Relaxed crystal structures

MgRuF6 (R-3), relaxed in r2SCAN:
{"group": "R-3", "cell": {"a": 5.036, "c": 13.68}, "sites": [["Mg", "3a", 0, 0, 0], ["Ru", "3b", 0, 0, 0.5], ["F", "18f", 0.0075, 0.3779, 0.2493]]}

CaPtF6 (R-3), relaxed in r2SCAN:
{"group": "R-3", "cell": {"a": 5.224, "c": 14.864}, "sites": [["Ca", "3a", 0, 0, 0], ["Pt", "3b", 0, 0, 0.5], ["F", "18f", 0.033, 0.3675, 0.2437]]}

CaPdF6 (R-3), relaxed in r2SCAN:
{"group": "R-3", "cell": {"a": 5.187, "c": 14.652}, "sites": [["Ca", "3a", 0, 0, 0], ["Pd", "3b", 0, 0, 0.5], ["F", "18f", 0.0375, 0.3656, 0.2433]]}

CaMnF6 (R-3), relaxed in r2SCAN:
{"group": "R-3", "cell": {"a": 5.193, "c": 14.21}, "sites": [["Ca", "3a", 0, 0, 0], ["Mn", "3b", 0, 0, 0.5], ["F", "18f", 0.0454, 0.3884, 0.2405]]}

CdVF6 (R-3), relaxed in r2SCAN:
{"group": "R-3", "cell": {"a": 5.153, "c": 14.32}, "sites": [["Cd", "3a", 0, 0, 0], ["V", "3b", 0, 0, 0.5], ["F", "18f", 0.0384, 0.3814, 0.2422]]}

CaGeF6 (R-3), no spin, relaxed in r2SCAN:
{"group": "R-3", "cell": {"a": 5.298, "c": 14.162}, "sites": [["Ca", "3a", 0, 0, 0], ["Ge", "3b", 0, 0, 0.5], ["F", "18f", 0.0432, 0.4051, 0.2403]]}

MgTiF6 (R-3), no spin, relaxed in r2SCAN:
{"group": "R-3", "cell": {"a": 5.243, "c": 13.343}, "sites": [["Mg", "3a", 0, 0, 0], ["Ti", "3b", 0, 0, 0.5], ["F", "18f", 0.0102, 0.4255, 0.2476]]}

ZnTiF6 (R-3), no spin, relaxed in r2SCAN:
{"group": "R-3", "cell": {"a": 5.165, "c": 13.508}, "sites": [["Zn", "3a", 0, 0, 0], ["Ti", "3b", 0, 0, 0.5], ["F", "18f", 0.0133, 0.4034, 0.2468]]}

CoTiF6 (R-3), relaxed in r2SCAN:
{"group": "R-3", "cell": {"a": 5.182, "c": 13.394}, "sites": [["Co", "3a", 0, 0, 0], ["Ti", "3b", 0, 0, 0.5], ["F", "18f", 0.0148, 0.4024, 0.2475]]}

FeTiF6 (R-3), relaxed in r2SCAN:
{"group": "R-3", "cell": {"a": 5.289, "c": 13.523}, "sites": [["Fe", "3a", 0, 0, 0], ["Ti", "3b", 0, 0, 0.5], ["F", "18f", 0.0125, 0.4195, 0.2472]]}

CdOsF6 (R-3), relaxed in r2SCAN:
{"group": "R-3", "cell": {"a": 5.136, "c": 14.916}, "sites": [["Cd", "3a", 0, 0, 0], ["Os", "3b", 0, 0, 0.5], ["F", "18f", 0.0304, 0.3614, 0.2448]]}
